Relaxed surfaces of CaCu2Se2 (P-3m1)

Miller indices refer to the conventional cell with roughly a = 4.1 Å, c = 6.9 Å. A slab's termination, or an adsorbate's site, needn't be the most stable one. Unless it was free, the lattice is the bulk crystal's, which may come from another functional.

A (01-11) slab (5 Ca, 10 Cu and 10 Se atoms), relaxed in r2SCAN:
25
Lattice="4.0773 0 0 -2.0386 7.6421 0 0 0 29.3621" pbc="T T F"
Se 0 5.714 7.944
Cu 2.039 4.54 8.401
Ca 0 0.073 8.469
Se 2.039 2.148 8.6
Cu 0 3.348 9.399
Cu 0 5.823 10.385
Se 2.039 7.165 11.269
Ca 2.039 1.644 11.518
Se 0 3.768 11.813
Cu 2.039 5.013 12.506
Cu 2.039 7.526 13.722
Se 2.039 1.162 14.404
Ca 0 3.263 14.681
Se 2.039 5.364 14.958
Cu 0 6.642 15.64
Cu 2.039 1.513 16.856
Se 0 2.758 17.549
Ca 2.039 4.882 17.844
Se 0 7.003 18.093
Cu 0 0.703 18.977
Cu 0 3.178 19.963
Se 2.039 4.378 20.762
Ca 0 6.453 20.893
Cu 2.039 1.986 20.961
Se 0 0.812 21.419

A (0001) slab (2 Ca, 4 Cu and 4 Se atoms), relaxed in r2SCAN:
10
Lattice="4.0773 0 0 -2.0386 3.531 0 0 0 26.9035" pbc="T T F"
Cu 0 2.354 8
Se 2.039 1.177 8.191
Ca 0 0 10.065
Se 0 2.354 11.801
Cu 2.039 1.177 12.629
Cu 0 2.354 14.275
Se 2.039 1.177 15.102
Ca 0 0 16.839
Se 0 2.354 18.712
Cu 2.039 1.177 18.904

A (01-12) slab (6 Ca, 12 Cu and 12 Se atoms), relaxed in r2SCAN:
30
Lattice="4.0773 0 0 0 9.7881 0 0 0 28.1278" pbc="T T F"
Se 2.039 2.094 7.422
Ca 0 0.06 7.94
Cu 0 3.111 8.075
Se 2.039 7.758 8.116
Cu 0 6.801 8.882
Se 0 4.633 9.932
Cu 2.039 6.058 10.236
Ca 2.039 2.488 10.365
Cu 2.039 8.683 10.385
Se 0 0.413 10.81
Se 2.039 7.182 12.416
Cu 0 8.588 12.694
Ca 0 5.083 12.833
Cu 0 1.57 13.002
Se 2.039 3.008 13.242
Se 0 9.73 14.886
Cu 2.039 1.38 15.126
Ca 2.039 7.655 15.295
Cu 2.039 4.15 15.434
Se 0 5.556 15.712
Se 2.039 2.537 17.318
Cu 0 4.055 17.742
Ca 0 0.462 17.763
Cu 0 6.68 17.892
Se 2.039 8.105 18.196
Cu 2.039 5.937 19.246
Se 0 4.98 20.011
Cu 2.039 9.628 20.052
Ca 2.039 2.89 20.188
Se 0 0.856 20.706

A (01-13) slab (6 Ca, 12 Cu and 12 Se atoms), relaxed in r2SCAN:
30
Lattice="4.0773 0 0 -2.0386 12.5757 0 0 0 26.2987" pbc="T T F"
Se 2.039 1.936 7.463
Cu 0 3.065 7.919
Ca 0 0.052 8.355
Se 0 10.601 8.953
Se 0 4.974 9.352
Cu 2.039 6.058 9.829
Cu 2.039 9.822 9.891
Ca 2.039 2.915 10.257
Cu 0 11.981 10.983
Se 0 0.954 11.103
Se 2.039 7.906 11.355
Cu 0 9.386 11.367
Ca 0 5.899 12.199
Cu 0 2.514 13.01
Se 2.039 3.954 13.019
Se 0 10.917 13.28
Cu 2.039 12.358 13.289
Ca 2.039 8.972 14.1
Cu 2.039 5.486 14.932
Se 0 6.966 14.943
Se 0 1.342 15.196
Cu 2.039 2.891 15.316
Ca 0 11.957 16.041
Cu 0 5.049 16.408
Cu 0 8.814 16.47
Se 2.039 9.897 16.947
Se 2.039 4.271 17.346
Ca 0 2.244 17.944
Cu 2.039 11.807 18.38
Se 2.039 0.36 18.836
